Crystal record: LaYCu2Ga6 (Amm2)

This crystal was built from LaCuIn3 (I4mm; itself a constructed crystal) by replacing 50% of the La by Y in an ordered pattern, then replacing In by Ga.

How was it computed?
Structure relaxed by r2SCAN in our DFT code. Relaxed separately: the hybrid HSE06 (our DFT code) and PBEsol (our DFT code).

Computing times, on virtual CPUs of a shared AMD EPYC server
Method | k-points | One run
r2SCAN (our DFT code) | 6×6×6 | 2.1 min on 1 CPU
PBEsol (our DFT code) | 6×6×6 | 83 s on 1 CPU
mBEEF (VASP) | 6×6×6 | not given
r2SCAN+SOC (our DFT code) | 6×6×6 | 3.3 min on 2 CPUs
HSE06 (our DFT code) | 6×6×6 | 99 s on 8 CPUs
One run is the wall time to compute the 10-atom cell from scratch, at fixed geometry with those k-points, plus any analysis of its bands, orbitals and charges, which differs between methods.

HSE06 tends to make a metal's bands too wide and its moments too large, so a GGA is often nearer to measurement. The density of states is a broadened average over interpolated bands, and can be 20% or more from the value at the Fermi level itself.

Where are the atoms?
The crystal is orthorhombic (Amm2). Its primitive cell in JSON:
{"lattice_angstrom": [[-4.1937, 4.1937, 0.0], [-4.1822, -4.1822, 0.0], [2.0911, 2.0911, 5.2261]], "species": ["Cu", "Cu", "Ga", "Ga", "Ga", "Ga", "Ga", "Ga", "Y", "La"], "fractional": [[0.0, 0.3702, 0.7403], [0.5, 0.87, 0.74], [0.5, 0.0973, 0.1947], [0.0, 0.5963, 0.1925], [0.7529, 0.5037, 0.5043], [0.2471, 0.0006, 0.5043], [0.7529, 0.0006, 0.5043], [0.2471, 0.5037, 0.5043], [0.0, 0.0066, 0.0131], [0.5, 0.5026, 0.0052]]}

What does the calculation predict?
Property | r2SCAN | HSE06 | PBEsol
Formation energy (eV/atom) | −0.574 | −0.581 | −0.554
Volume per atom (Å³) | 18.33 | 18.56 | 17.93
Bulk modulus (GPa) | n/a | 85 | 92
Density of states at E_F (states/eV per atom) | 0.27 | 0.22 | 0.28
Shear modulus (GPa) | n/a | n/a | 49
Debye temperature from elasticity (K) | n/a | n/a | 330

It has no band gap in r2SCAN. It has none in HSE06 either.

What is known of its stability?
At 0 K, r2SCAN finds no imaginary vibration at the zone centre.